Relaxed point defects in Mg2Rh (I4/mmm)

Each is one defect in a periodic cell, named by the atoms that it adds and removes. Nearby atoms may have rearranged, and its site needn't be the most stable one. Unless it was free, the lattice is the bulk crystal's, which may come from another functional.

One interstitial He atom (HeMg50Rh25), relaxed in r2SCAN with the lattice free:
76
Lattice="0.002 -0.002 10.0536 -7.9618 -7.9598 -5.0268 7.9594 -7.9594 -5.0238" pbc="T T T"
Mg -1.606 -14.244 -8.942
Mg 1.521 -14.371 -8.753
Mg -0.039 -12.811 -6.368
Rh 1.599 -11.15 -5.031
Rh -1.592 -11.148 -4.947
Mg 3.263 -9.508 -3.705
Mg 3.262 -6.412 -3.711
Mg -3.231 -9.512 -3.615
Mg 0.041 -9.512 -3.609
Mg -3.23 -6.408 -3.622
Mg 0.041 -6.408 -3.616
Mg -3.242 -12.656 -3.51
Mg 0.05 -12.657 -3.504
He 6.54 -7.794 -2.534
Mg -1.6 -14.281 -1.658
Mg -1.594 -11.067 -1.531
Mg 1.667 -11.072 -1.472
Mg -1.595 -7.961 -1.458
Mg -4.85 -4.853 -1.456
Mg -1.594 -4.858 -1.521
Mg 1.665 -4.853 -1.463
Mg 4.826 -11.071 -1.363
Mg -4.826 -7.961 -1.389
Mg 1.64 -7.961 -1.398
Mg 4.827 -4.856 -1.348
Mg -7.871 -7.978 -1.155
Mg 4.712 -7.973 -1.205
Rh -3.204 -12.712 -0.21
Rh 0.017 -12.719 -0.209
Rh -3.199 -3.215 -0.187
Rh 0.013 -3.209 -0.19
Rh 3.184 -12.735 -0.037
Rh -3.186 -9.561 -0.022
Rh 0.004 -9.56 -0.029
Rh -3.185 -6.37 -0.015
Rh 0.004 -6.371 -0.022
Rh 3.182 -3.192 -0.022
Rh 3.16 -9.573 0.143
Rh 3.165 -6.361 0.146
Rh -6.338 -9.578 0.166
Rh -6.344 -6.358 0.165
Rh 6.368 -6.374 0.262
Mg -1.599 -1.663 1.161
Mg -1.587 -11.2 1.345
Mg 1.519 -1.548 1.304
Mg 1.521 -11.225 1.411
Mg -1.587 -7.97 1.414
Mg -4.697 -4.707 1.428
Mg -1.587 -4.735 1.353
Mg 1.522 -4.709 1.418
Mg -4.692 -7.968 1.487
Mg 1.517 -7.969 1.477
Mg -7.907 -7.975 1.614
Mg 4.717 -7.975 1.594
Mg -6.282 -9.617 3.466
Mg 3.104 -9.61 3.481
Mg -6.282 -6.325 3.46
Mg 3.104 -6.331 3.474
Mg -3.137 -9.605 3.571
Mg -0.034 -9.604 3.578
Mg -3.137 -6.333 3.565
Mg -0.034 -6.333 3.571
Mg 3.108 -3.111 3.561
Mg -0.038 -3.112 3.667
Rh 4.782 -7.968 4.755
Rh -4.773 -7.966 4.903
Rh 1.596 -7.966 4.923
Rh -1.59 -7.966 5.005
Rh 1.6 -4.777 5.005
Rh -1.59 -4.781 5.087
Rh -1.591 -1.595 5.254
Mg 3.266 -3.268 6.448
Mg -3.234 -3.272 6.528
Mg 0.045 -3.273 6.535
Mg -1.598 -1.66 8.416
Rh 0.003 -0.008 9.748
